Relaxed structures from a DFT study of S substituting for Mo at the coincidence interface of tetragonal MoSi2(110) with two sheets of graphene

They can include metastable forms and reference structures, such as a clean host or a free molecule. Learned potentials proposed many of the starting structures, and made any amorphous part.

A periodic cell (Mo26SSi54), relaxed in r2SCAN+rVV10:
81
Lattice="9.5909 0 0 0 9.5909 0 4.7955 4.7955 11.7096" pbc="T T T"
S 9.616 9.461 0.784
Si 1.682 1.53 1.221
Si 4.822 1.48 1.238
Si 7.962 1.531 1.221
Si 1.633 4.67 1.238
Si 4.822 4.67 1.22
Si 8.013 4.67 1.238
Si 1.683 7.81 1.222
Si 7.962 7.81 1.223
Si 4.823 7.861 1.237
Si 9.618 3.06 2.545
Si 9.619 6.28 2.545
Si 3.213 9.465 2.545
Si 6.433 9.465 2.545
Si 3.234 3.081 2.569
Si 6.412 3.081 2.569
Si 3.234 6.259 2.569
Si 6.412 6.259 2.57
Si 9.619 9.466 2.864
Mo 1.628 4.67 3.852
Mo 4.822 4.67 3.855
Mo 8.018 4.67 3.852
Mo 1.635 7.858 3.873
Mo 4.823 7.865 3.852
Mo 8.01 7.858 3.873
Mo 1.635 11.073 3.873
Mo 4.822 11.066 3.852
Mo 8.01 11.074 3.873
Si 3.229 3.076 5.146
Si 6.416 3.076 5.146
Si 9.618 3.076 5.14
Si 3.228 6.264 5.146
Si 6.417 6.264 5.146
Si 9.618 6.264 5.14
Si 3.228 9.466 5.14
Si 6.417 9.466 5.14
Si 9.617 9.466 5.245
Si 4.823 4.67 6.487
Si 8.022 4.67 6.47
Si 11.215 4.67 6.47
Si 4.823 7.869 6.47
Si 8.01 7.857 6.479
Si 11.227 7.857 6.479
Si 4.823 11.062 6.47
Si 8.01 11.074 6.479
Si 11.227 11.074 6.479
Mo 9.618 6.272 7.745
Mo 3.221 9.466 7.745
Mo 6.424 9.465 7.745
Mo 9.618 12.659 7.745
Mo 3.226 6.266 7.759
Mo 6.419 6.266 7.758
Mo 9.618 9.466 7.769
Mo 3.226 12.665 7.758
Mo 6.419 12.665 7.759
Si 8.029 4.67 9.043
Si 11.207 4.671 9.043
Si 4.822 7.877 9.043
Si 8.006 7.854 9.047
Si 11.23 7.854 9.047
Si 4.823 11.055 9.043
Si 8.006 11.078 9.047
Si 11.23 11.078 9.047
Si 4.823 4.67 9.075
Si 6.386 6.233 10.386
Si 12.85 6.234 10.386
Si 9.618 6.285 10.353
Si 6.438 9.465 10.353
Si 9.618 9.466 10.37
Si 12.798 9.466 10.353
Si 9.618 12.646 10.353
Si 6.387 12.697 10.385
Si 12.85 12.697 10.384
Mo 4.823 7.913 11.642
Mo 4.823 11.018 11.642
Mo 8.065 14.261 11.643
Mo 11.17 14.262 11.642
Mo 8.029 7.877 11.652
Mo 11.207 7.877 11.652
Mo 8.029 11.055 11.652
Mo 11.207 11.055 11.652

A periodic cell (C52Mo23SSi48), relaxed in r2SCAN+rVV10 with the first 38 atoms held:
124
Lattice="9.0194 0 0 4.4882 7.8234 0 0.1431 -0.2157 21.3268" pbc="T T T"
C 0.229 -0.022 15.705
C 7.858 0.377 15.692
C 2.656 0.578 15.69
C 1.267 0.98 15.689
C 5.082 1.182 15.696
C 3.694 1.58 15.695
C 7.508 1.781 15.691
C 6.119 2.185 15.692
C 9.935 2.381 15.688
C 8.547 2.784 15.687
C 3.344 2.985 15.715
C 10.973 3.387 15.701
C 5.771 3.59 15.687
C 4.384 3.991 15.701
C 8.198 4.189 15.678
C 6.811 4.592 15.677
C 10.623 4.79 15.678
C 9.237 5.19 15.684
C 4.03 5.392 15.701
C 11.661 5.792 15.689
C 6.461 5.994 15.694
C 5.07 6.396 15.718
C 8.884 6.595 15.711
C 7.495 6.999 15.694
C 11.312 7.197 15.695
C 9.923 7.601 15.713
Si 2.821 0.325 19.046
Si 11.767 5.507 19.044
Si 7.336 0.313 19.058
Si 5.017 1.593 19.059
Si 9.534 1.587 19.059
Mo 2.789 2.919 19.106
Mo 7.305 2.905 19.115
Si 5.071 4.234 19.056
Si 9.578 4.234 19.067
Si 7.263 5.503 19.064
Mo 5.035 6.819 19.105
Mo 9.533 6.828 19.109
Si 2.66 0.521 2.213
Si 7.17 0.521 2.206
Si 4.899 1.818 2.212
Si 9.408 1.817 2.213
Mo 2.648 3.12 2.2
Mo 7.158 3.125 2.212
Si 4.904 4.431 2.205
Si 9.412 4.431 2.204
Si 7.142 5.728 2.212
Si 11.65 5.726 2.212
Mo 4.89 7.035 2.208
Mo 9.398 7.04 2.204
Mo 10.537 5.073 4.431
Mo 3.78 1.173 4.463
Mo 8.292 1.169 4.459
Si 1.528 2.48 4.457
Si 6.045 2.48 4.463
Si 3.766 3.771 4.45
Si 8.286 3.777 4.486
Mo 6.02 5.078 4.455
Si 3.769 6.384 4.454
Si 8.282 6.382 4.454
Si 6.002 7.681 4.462
Si 10.526 7.683 4.451
Mo 9.4 7.036 6.644
Si 2.671 0.504 6.713
Si 7.186 0.51 6.745
Si 4.916 1.801 6.728
Si 9.417 1.825 6.712
Mo 2.654 3.117 6.696
Mo 7.179 3.136 6.712
Si 4.879 4.434 6.726
Si 7.12 5.718 6.705
Si 11.615 5.708 6.655
Mo 4.861 7.022 6.714
Si 9.466 4.471 6.825
Si 6.051 -0.081 8.925
Mo 3.829 1.061 8.857
Mo 8.357 1.229 8.881
Si 1.64 2.426 8.935
Mo 5.957 5.044 8.861
Si 8.237 6.323 8.876
Si 6.105 2.475 8.992
Si 3.833 3.58 8.96
Si 8.238 3.818 8.972
Si 6.069 7.685 8.979
Si 4.009 6.561 9.124
S 11.16 5.84 9.818
C 0.228 -0.001 12.487
C 4.043 0.202 12.487
C 2.654 0.604 12.474
C 6.47 0.801 12.505
C 5.08 1.205 12.491
C 8.898 1.405 12.468
C 7.508 1.806 12.475
C 2.304 2.008 12.492
C 9.937 2.409 12.483
C 4.73 2.608 12.486
C 3.342 3.011 12.504
C 7.158 3.21 12.475
C 5.769 3.61 12.473
C 9.585 3.813 12.507
C 8.195 4.213 12.485
C 2.991 4.414 12.537
C 5.417 5.016 12.468
C 4.028 5.418 12.519
C 7.845 5.617 12.484
C 6.457 6.019 12.464
C 8.883 6.62 12.516
C 12.697 6.822 12.533
C 6.105 7.423 12.471
C 10.621 4.815 12.561
C 10.269 6.22 12.573
C 11.308 7.224 12.559
Mo 3.921 0.956 21.299
Mo 8.433 0.952 21.303
Si 1.679 2.266 21.267
Si 6.19 2.266 21.269
Si 3.901 3.554 21.265
Si 8.409 3.552 21.267
Mo 6.166 4.865 21.304
Mo 10.676 4.867 21.301
Si 3.923 6.178 21.263
Si 8.43 6.18 21.269
Si 6.144 7.465 21.264
Si 10.653 7.466 21.266

A periodic cell (C52Mo23SSi48), relaxed in r2SCAN+rVV10 with the first 38 atoms held:
124
Lattice="9.0194 0 0 4.4882 7.8234 0 0.1431 -0.2157 21.3268" pbc="T T T"
C 0.229 -0.022 15.705
C 7.858 0.377 15.692
C 2.656 0.578 15.69
C 1.267 0.98 15.689
C 5.082 1.182 15.696
C 3.694 1.58 15.695
C 7.508 1.781 15.691
C 6.119 2.185 15.692
C 9.935 2.381 15.688
C 8.547 2.784 15.687
C 3.344 2.985 15.715
C 10.973 3.387 15.701
C 5.771 3.59 15.687
C 4.384 3.991 15.701
C 8.198 4.189 15.678
C 6.811 4.592 15.677
C 10.623 4.79 15.678
C 9.237 5.19 15.684
C 4.03 5.392 15.701
C 11.661 5.792 15.689
C 6.461 5.994 15.694
C 5.07 6.396 15.718
C 8.884 6.595 15.711
C 7.495 6.999 15.694
C 11.312 7.197 15.695
C 9.923 7.601 15.713
Si 2.821 0.325 19.046
Si 11.767 5.507 19.044
Si 7.336 0.313 19.058
Si 5.017 1.593 19.059
Si 9.534 1.587 19.059
Mo 2.789 2.919 19.106
Mo 7.305 2.905 19.115
Si 5.071 4.234 19.056
Si 9.578 4.234 19.067
Si 7.263 5.503 19.064
Mo 5.035 6.819 19.105
Mo 9.533 6.828 19.109
Si 2.658 0.528 2.212
Si 7.165 0.525 2.21
Si 4.895 1.824 2.204
Si 9.403 1.823 2.205
Mo 2.64 3.135 2.201
Mo 7.149 3.128 2.212
Si 4.9 4.437 2.213
Si 9.409 4.437 2.213
Si 7.137 5.732 2.207
Si 11.648 5.733 2.214
Mo 4.886 7.042 2.208
Mo 9.398 7.038 2.204
Mo 3.769 1.181 4.432
Si 1.521 2.483 4.45
Mo 8.286 1.175 4.455
Si 6.02 2.476 4.487
Si 3.759 3.773 4.457
Si 8.262 3.773 4.463
Mo 6.013 5.085 4.46
Mo 10.527 5.08 4.464
Si 3.773 6.396 4.463
Si 8.269 6.393 4.451
Si 6.006 7.693 4.454
Si 10.513 7.695 4.453
Mo 9.396 7.038 6.643
Si 2.69 0.544 6.653
Si 7.183 0.535 6.705
Si 9.423 1.819 6.723
Mo 2.631 3.136 6.698
Mo 7.128 3.119 6.712
Si 4.887 4.429 6.712
Si 9.389 4.451 6.732
Si 7.118 5.743 6.743
Si 11.634 5.748 6.717
Mo 4.913 7.056 6.716
Si 4.838 1.781 6.825
Si 6.061 -0.072 8.878
Mo 8.34 1.212 8.859
Si 10.456 2.676 8.95
Si 3.647 3.827 8.935
Mo 5.943 5.029 8.88
Mo 10.477 5.187 8.869
Si 8.253 6.326 8.918
Si 6.059 2.437 8.958
Si 8.192 3.777 9.011
Si 12.723 6.395 8.984
Si 5.762 7.521 9.126
S 3.159 0.396 9.813
C 6.533 0.671 12.486
C 5.143 1.071 12.52
C 8.96 1.274 12.482
C 7.57 1.675 12.467
C 2.367 1.876 12.548
C 9.999 2.278 12.498
C 4.793 2.477 12.493
C 3.406 2.879 12.503
C 7.22 3.08 12.468
C 5.833 3.479 12.465
C 9.647 3.681 12.471
C 8.258 4.083 12.467
C 3.055 4.283 12.474
C 10.686 4.685 12.469
C 5.481 4.885 12.454
C 4.091 5.286 12.467
C 7.908 5.489 12.492
C 6.52 5.891 12.492
C 10.334 6.09 12.482
C 8.945 6.492 12.524
C 12.761 6.69 12.478
C 11.373 7.092 12.484
C 4.781 7.693 12.506
C 4.107 0.071 12.579
C 2.716 0.473 12.6
C 6.167 7.294 12.553
Mo 3.918 0.959 21.3
Mo 8.43 0.955 21.303
Si 1.676 2.271 21.265
Si 6.187 2.269 21.265
Si 3.898 3.559 21.267
Si 8.407 3.555 21.271
Mo 6.163 4.868 21.304
Mo 10.674 4.87 21.301
Si 3.92 6.181 21.263
Si 8.428 6.182 21.268
Si 6.142 7.467 21.263
Si 10.651 7.468 21.267

A periodic cell (C52Mo23SSi48), relaxed in r2SCAN+rVV10 with the first 38 atoms held:
124
Lattice="9.0194 0 0 4.4882 7.8234 0 0.1431 -0.2157 21.3268" pbc="T T T"
C 0.229 -0.022 15.705
C 7.858 0.377 15.692
C 2.656 0.578 15.69
C 1.267 0.98 15.689
C 5.082 1.182 15.696
C 3.694 1.58 15.695
C 7.508 1.781 15.691
C 6.119 2.185 15.692
C 9.935 2.381 15.688
C 8.547 2.784 15.687
C 3.344 2.985 15.715
C 10.973 3.387 15.701
C 5.771 3.59 15.687
C 4.384 3.991 15.701
C 8.198 4.189 15.678
C 6.811 4.592 15.677
C 10.623 4.79 15.678
C 9.237 5.19 15.684
C 4.03 5.392 15.701
C 11.661 5.792 15.689
C 6.461 5.994 15.694
C 5.07 6.396 15.718
C 8.884 6.595 15.711
C 7.495 6.999 15.694
C 11.312 7.197 15.695
C 9.923 7.601 15.713
Si 2.821 0.325 19.046
Si 11.767 5.507 19.044
Si 7.336 0.313 19.058
Si 5.017 1.593 19.059
Si 9.534 1.587 19.059
Mo 2.789 2.919 19.106
Mo 7.305 2.905 19.115
Si 5.071 4.234 19.056
Si 9.578 4.234 19.067
Si 7.263 5.503 19.064
Mo 5.035 6.819 19.105
Mo 9.533 6.828 19.109
Si 2.655 0.527 2.205
Si 7.166 0.526 2.213
Si 4.893 1.822 2.212
Si 9.405 1.822 2.212
Mo 2.644 3.131 2.211
Mo 7.154 3.124 2.2
Si 4.897 4.435 2.203
Si 9.41 4.436 2.204
Si 7.135 5.731 2.212
Si 11.648 5.734 2.209
Mo 4.884 7.044 2.204
Mo 9.395 7.041 2.207
Si 8.268 3.778 4.449
Mo 6.02 5.08 4.43
Si 6.009 7.691 4.45
Mo 3.776 1.176 4.458
Mo 8.282 1.18 4.463
Si 1.528 2.487 4.462
Si 6.03 2.487 4.456
Si 3.769 3.784 4.485
Mo 10.523 5.086 4.453
Si 3.766 6.389 4.452
Si 8.272 6.392 4.452
Si 10.506 7.689 4.461
Mo 4.88 7.047 6.643
Si 2.667 0.52 6.742
Si 7.172 0.515 6.714
Si 4.899 1.834 6.711
Si 9.417 1.812 6.729
Mo 2.661 3.145 6.711
Mo 7.155 3.126 6.696
Si 9.383 4.443 6.72
Si 7.096 5.717 6.652
Si 11.622 5.728 6.704
Mo 9.36 7.031 6.713
Si 4.949 4.481 6.823
Si 1.529 -0.063 8.918
Mo 8.329 1.078 8.864
Mo 3.834 1.237 8.879
Si 6.133 2.443 8.937
Mo 10.459 5.058 8.854
Si 12.735 6.339 8.878
Si 1.588 2.49 8.997
Si 8.339 3.594 8.951
Si 3.725 3.829 8.967
Si 10.564 7.698 8.976
Si 8.503 6.567 9.115
S 6.626 5.87 9.824
C 4.13 0.201 12.496
C 7.945 0.403 12.471
C 6.556 0.805 12.475
C 1.353 1.003 12.491
C 8.983 1.407 12.473
C 3.78 1.607 12.47
C 2.39 2.009 12.477
C 6.206 2.209 12.49
C 4.819 2.61 12.482
C 8.632 2.811 12.497
C 7.244 3.213 12.516
C 11.059 3.412 12.483
C 9.67 3.813 12.497
C 4.467 4.015 12.498
C 3.078 4.415 12.486
C 5.505 5.017 12.545
C 9.318 5.218 12.515
C 11.747 5.819 12.486
C 10.359 6.221 12.491
C 5.154 6.421 12.537
C 12.786 6.821 12.491
C 6.192 7.425 12.539
C 10.008 7.624 12.488
C 6.894 4.615 12.56
C 7.933 5.619 12.564
C 7.581 7.023 12.553
Mo 3.918 0.959 21.301
Mo 8.43 0.954 21.301
Si 1.677 2.27 21.267
Si 6.186 2.267 21.268
Si 3.897 3.557 21.263
Si 8.408 3.555 21.269
Mo 6.163 4.869 21.302
Mo 10.674 4.869 21.302
Si 3.919 6.181 21.264
Si 8.429 6.183 21.266
Si 6.142 7.468 21.264
Si 10.651 7.468 21.265

A periodic cell (C52Mo23SSi48), relaxed in r2SCAN+rVV10 with the first 38 atoms held:
124
Lattice="9.0194 0 0 4.4882 7.8234 0 0.1431 -0.2157 21.3268" pbc="T T T"
C 0.229 -0.022 15.705
C 7.858 0.377 15.692
C 2.656 0.578 15.69
C 1.267 0.98 15.689
C 5.082 1.182 15.696
C 3.694 1.58 15.695
C 7.508 1.781 15.691
C 6.119 2.185 15.692
C 9.935 2.381 15.688
C 8.547 2.784 15.687
C 3.344 2.985 15.715
C 10.973 3.387 15.701
C 5.771 3.59 15.687
C 4.384 3.991 15.701
C 8.198 4.189 15.678
C 6.811 4.592 15.677
C 10.623 4.79 15.678
C 9.237 5.19 15.684
C 4.03 5.392 15.701
C 11.661 5.792 15.689
C 6.461 5.994 15.694
C 5.07 6.396 15.718
C 8.884 6.595 15.711
C 7.495 6.999 15.694
C 11.312 7.197 15.695
C 9.923 7.601 15.713
Si 2.821 0.325 19.046
Si 11.767 5.507 19.044
Si 7.336 0.313 19.058
Si 5.017 1.593 19.059
Si 9.534 1.587 19.059
Mo 2.789 2.919 19.106
Mo 7.305 2.905 19.115
Si 5.071 4.234 19.056
Si 9.578 4.234 19.067
Si 7.263 5.503 19.064
Mo 5.035 6.819 19.105
Mo 9.533 6.828 19.109
Si 2.665 0.513 2.185
Si 7.174 0.513 2.194
Si 4.905 1.812 2.184
Si 9.412 1.809 2.194
Mo 2.653 3.118 2.19
Mo 7.162 3.113 2.185
Si 4.912 4.426 2.199
Si 9.414 4.423 2.185
Si 7.144 5.718 2.199
Si 11.656 5.72 2.186
Mo 4.892 7.033 2.181
Mo 9.402 7.027 2.189
Mo 3.793 1.157 4.415
Mo 8.294 1.157 4.437
Si 1.533 2.468 4.427
Si 6.044 2.471 4.433
Si 3.783 3.761 4.448
Si 8.275 3.763 4.433
Mo 6.03 5.067 4.422
Mo 10.534 5.061 4.415
Si 3.781 6.367 4.41
Si 8.28 6.365 4.449
Si 6.021 7.665 4.41
Si 10.522 7.674 4.427
Si 2.704 0.542 6.609
Si 11.606 5.702 6.609
Mo 4.904 7.01 6.625
Si 7.186 0.491 6.703
Si 4.929 1.803 6.688
Si 9.423 1.788 6.701
Mo 2.669 3.104 6.655
Mo 7.159 3.115 6.66
Si 9.406 4.398 6.69
Mo 9.404 7.004 6.654
Si 4.941 4.417 6.766
Si 7.133 5.688 6.774
Si 3.824 6.022 8.686
Si 6.278 7.476 8.696
Mo 3.848 1.147 8.815
Mo 8.34 1.079 8.814
Mo 10.512 5.012 8.819
Si 6.169 2.345 8.91
Si 1.582 2.404 8.938
Si 8.318 3.589 8.917
Si 10.552 7.598 8.938
Si 3.704 3.64 8.957
Si 8.414 6.375 8.953
S 4.841 7.085 10.226
C 3.984 0.288 12.542
C 5.023 1.293 12.528
C 4.672 2.697 12.537
C 3.284 3.098 12.543
C 7.098 3.297 12.547
C 9.524 3.898 12.521
C 8.135 4.3 12.533
C 10.563 4.903 12.526
C 10.212 6.307 12.541
C 8.824 6.708 12.542
C 2.595 0.691 12.596
C 6.411 0.892 12.564
C 8.837 1.492 12.632
C 7.448 1.895 12.578
C 2.245 2.096 12.562
C 9.876 2.496 12.566
C 5.71 3.701 12.553
C 2.934 4.503 12.557
C 5.359 5.104 12.615
C 3.969 5.505 12.64
C 7.784 5.705 12.556
C 6.399 6.108 12.639
C 11.251 7.311 12.599
C 9.187 0.096 12.741
C 12.633 6.91 12.7
C 6.049 7.514 12.697
Mo 8.435 0.948 21.291
Mo 3.923 0.953 21.29
Si 1.681 2.263 21.257
Si 6.191 2.261 21.258
Si 8.412 3.549 21.26
Si 3.903 3.551 21.256
Mo 6.168 4.862 21.294
Mo 10.678 4.862 21.291
Si 3.923 6.174 21.253
Si 8.432 6.176 21.258
Si 6.147 7.462 21.254
Si 10.655 7.461 21.257

A periodic cell (C52Mo23SSi48), relaxed in r2SCAN+rVV10 with the first 38 atoms held:
124
Lattice="9.0194 0 0 4.4882 7.8234 0 0.1431 -0.2157 21.3268" pbc="T T T"
C 0.229 -0.022 15.705
C 7.858 0.377 15.692
C 2.656 0.578 15.69
C 1.267 0.98 15.689
C 5.082 1.182 15.696
C 3.694 1.58 15.695
C 7.508 1.781 15.691
C 6.119 2.185 15.692
C 9.935 2.381 15.688
C 8.547 2.784 15.687
C 3.344 2.985 15.715
C 10.973 3.387 15.701
C 5.771 3.59 15.687
C 4.384 3.991 15.701
C 8.198 4.189 15.678
C 6.811 4.592 15.677
C 10.623 4.79 15.678
C 9.237 5.19 15.684
C 4.03 5.392 15.701
C 11.661 5.792 15.689
C 6.461 5.994 15.694
C 5.07 6.396 15.718
C 8.884 6.595 15.711
C 7.495 6.999 15.694
C 11.312 7.197 15.695
C 9.923 7.601 15.713
Si 2.821 0.325 19.046
Si 11.767 5.507 19.044
Si 7.336 0.313 19.058
Si 5.017 1.593 19.059
Si 9.534 1.587 19.059
Mo 2.789 2.919 19.106
Mo 7.305 2.905 19.115
Si 5.071 4.234 19.056
Si 9.578 4.234 19.067
Si 7.263 5.503 19.064
Mo 5.035 6.819 19.105
Mo 9.533 6.828 19.109
Si 2.657 0.52 2.191
Si 7.168 0.518 2.197
Si 4.896 1.815 2.196
Si 9.404 1.813 2.203
Mo 2.642 3.123 2.198
Mo 7.153 3.127 2.193
Si 4.902 4.43 2.197
Si 9.413 4.432 2.193
Si 7.141 5.728 2.2
Si 11.65 5.728 2.193
Mo 4.891 7.03 2.189
Mo 9.4 7.036 2.2
Mo 3.775 1.168 4.435
Mo 8.292 1.161 4.426
Si 6.037 2.465 4.43
Si 3.756 3.768 4.429
Si 8.279 3.768 4.428
Mo 6.017 5.081 4.447
Mo 10.534 5.077 4.437
Si 3.764 6.387 4.425
Si 8.286 6.392 4.439
Si 6.006 7.68 4.43
Si 1.518 2.47 4.454
Si 10.528 7.688 4.467
Mo 7.155 3.126 6.628
Si 2.664 0.514 6.688
Si 4.894 1.811 6.671
Si 9.359 1.779 6.7
Mo 2.614 3.097 6.691
Si 4.894 4.395 6.695
Si 9.41 4.454 6.693
Si 7.152 5.7 6.692
Si 11.653 5.729 6.681
Mo 4.888 7.019 6.665
Mo 9.42 7.045 6.688
Si 7.213 0.54 6.809
Mo 3.78 1.099 8.834
Si 6.091 2.344 8.832
Si 10.294 2.751 8.804
Mo 6.025 4.953 8.822
Mo 10.602 5.14 8.844
Si 6.086 7.357 8.781
Si 8.186 3.77 8.943
Si 3.841 6.201 8.91
Si 3.735 3.684 8.982
Si 8.347 6.342 8.972
Si 10.493 7.708 8.954
S 1.689 1.161 10.127
C 6.534 0.798 12.521
C 5.145 1.2 12.543
C 7.573 1.802 12.543
C 4.795 2.603 12.544
C 7.221 3.205 12.528
C 5.833 3.606 12.517
C 8.258 4.207 12.531
C 3.056 4.41 12.534
C 10.686 4.811 12.524
C 5.481 5.01 12.515
C 4.093 5.412 12.521
C 7.909 5.612 12.532
C 6.52 6.015 12.544
C 10.334 6.215 12.51
C 8.945 6.615 12.539
C 12.762 6.817 12.531
C 11.373 7.219 12.516
C 0.291 -0.004 12.599
C 4.106 0.197 12.581
C 8.959 1.401 12.606
C 9.998 2.406 12.638
C 3.406 3.005 12.583
C 9.647 3.806 12.557
C 6.17 7.417 12.622
C 2.723 0.597 12.667
C 2.371 2.006 12.672
Mo 3.919 0.955 21.296
Mo 8.431 0.952 21.297
Si 1.677 2.266 21.258
Si 6.187 2.265 21.261
Si 3.899 3.554 21.259
Si 8.41 3.553 21.263
Mo 6.165 4.864 21.297
Mo 10.675 4.866 21.296
Si 3.921 6.177 21.256
Si 8.431 6.18 21.262
Si 6.144 7.464 21.257
Si 10.652 7.464 21.258

A periodic cell (C52Mo23SSi48), relaxed in r2SCAN+rVV10 with the first 38 atoms held:
124
Lattice="9.0194 0 0 4.4882 7.8234 0 0.1431 -0.2157 21.3268" pbc="T T T"
C 0.229 -0.022 15.705
C 7.858 0.377 15.692
C 2.656 0.578 15.69
C 1.267 0.98 15.689
C 5.082 1.182 15.696
C 3.694 1.58 15.695
C 7.508 1.781 15.691
C 6.119 2.185 15.692
C 9.935 2.381 15.688
C 8.547 2.784 15.687
C 3.344 2.985 15.715
C 10.973 3.387 15.701
C 5.771 3.59 15.687
C 4.384 3.991 15.701
C 8.198 4.189 15.678
C 6.811 4.592 15.677
C 10.623 4.79 15.678
C 9.237 5.19 15.684
C 4.03 5.392 15.701
C 11.661 5.792 15.689
C 6.461 5.994 15.694
C 5.07 6.396 15.718
C 8.884 6.595 15.711
C 7.495 6.999 15.694
C 11.312 7.197 15.695
C 9.923 7.601 15.713
Si 2.821 0.325 19.046
Si 11.767 5.507 19.044
Si 7.336 0.313 19.058
Si 5.017 1.593 19.059
Si 9.534 1.587 19.059
Mo 2.789 2.919 19.106
Mo 7.305 2.905 19.115
Si 5.071 4.234 19.056
Si 9.578 4.234 19.067
Si 7.263 5.503 19.064
Mo 5.035 6.819 19.105
Mo 9.533 6.828 19.109
Si 2.657 0.527 2.204
Si 7.165 0.525 2.196
Si 4.893 1.821 2.198
Si 9.404 1.82 2.192
Mo 2.639 3.133 2.191
Mo 7.149 3.127 2.201
Si 4.9 4.435 2.194
Si 9.409 4.436 2.2
Si 7.137 5.731 2.194
Si 11.648 5.733 2.197
Mo 4.888 7.04 2.198
Mo 9.396 7.037 2.193
Mo 3.767 1.178 4.427
Mo 8.284 1.171 4.436
Si 1.522 2.482 4.432
Si 3.763 3.774 4.428
Si 8.261 3.77 4.44
Mo 6.013 5.084 4.438
Mo 10.531 5.08 4.448
Si 3.771 6.393 4.429
Si 8.268 6.393 4.428
Si 10.51 7.696 4.43
Si 6.019 2.473 4.468
Si 6.009 7.691 4.455
Mo 9.39 7.033 6.628
Si 7.162 0.526 6.669
Si 2.697 0.557 6.698
Si 9.392 1.823 6.692
Mo 2.636 3.139 6.671
Mo 7.125 3.116 6.688
Si 4.891 4.432 6.683
Si 9.393 4.459 6.694
Si 7.136 5.705 6.692
Si 11.651 5.764 6.698
Mo 4.91 7.062 6.689
Si 4.845 1.796 6.813
Si 5.966 -0.011 8.833
Mo 8.268 1.236 8.831
Si 10.459 2.798 8.798
Mo 5.941 5.021 8.846
Mo 10.517 5.205 8.825
Si 6.261 7.408 8.79
Si 3.683 3.959 8.909
Si 8.362 6.388 8.945
Si 6.047 2.453 8.951
Si 8.195 3.815 8.976
Si 12.807 6.477 8.988
S 1.326 1.151 10.126
C 6.554 0.71 12.529
C 5.166 1.112 12.527
C 4.815 2.515 12.526
C 7.241 3.118 12.536
C 5.854 3.518 12.511
C 8.278 4.121 12.535
C 3.076 4.323 12.532
C 10.707 4.723 12.53
C 5.502 4.923 12.506
C 4.112 5.324 12.52
C 7.929 5.526 12.523
C 6.54 5.928 12.531
C 10.354 6.127 12.511
C 8.966 6.528 12.526
C 12.781 6.729 12.544
C 11.392 7.13 12.526
C 0.31 -0.092 12.618
C 4.127 0.109 12.552
C 2.742 0.511 12.626
C 8.977 1.314 12.645
C 7.593 1.714 12.566
C 2.392 1.918 12.647
C 3.427 2.917 12.562
C 9.668 3.719 12.566
C 6.189 7.331 12.606
C 10.018 2.32 12.655
Mo 3.918 0.958 21.296
Mo 8.43 0.955 21.297
Si 1.676 2.27 21.259
Si 6.186 2.268 21.259
Si 3.898 3.557 21.259
Si 8.407 3.555 21.264
Mo 6.163 4.867 21.298
Mo 10.674 4.869 21.296
Si 3.92 6.181 21.258
Si 8.428 6.182 21.261
Si 6.143 7.467 21.256
Si 10.651 7.467 21.26
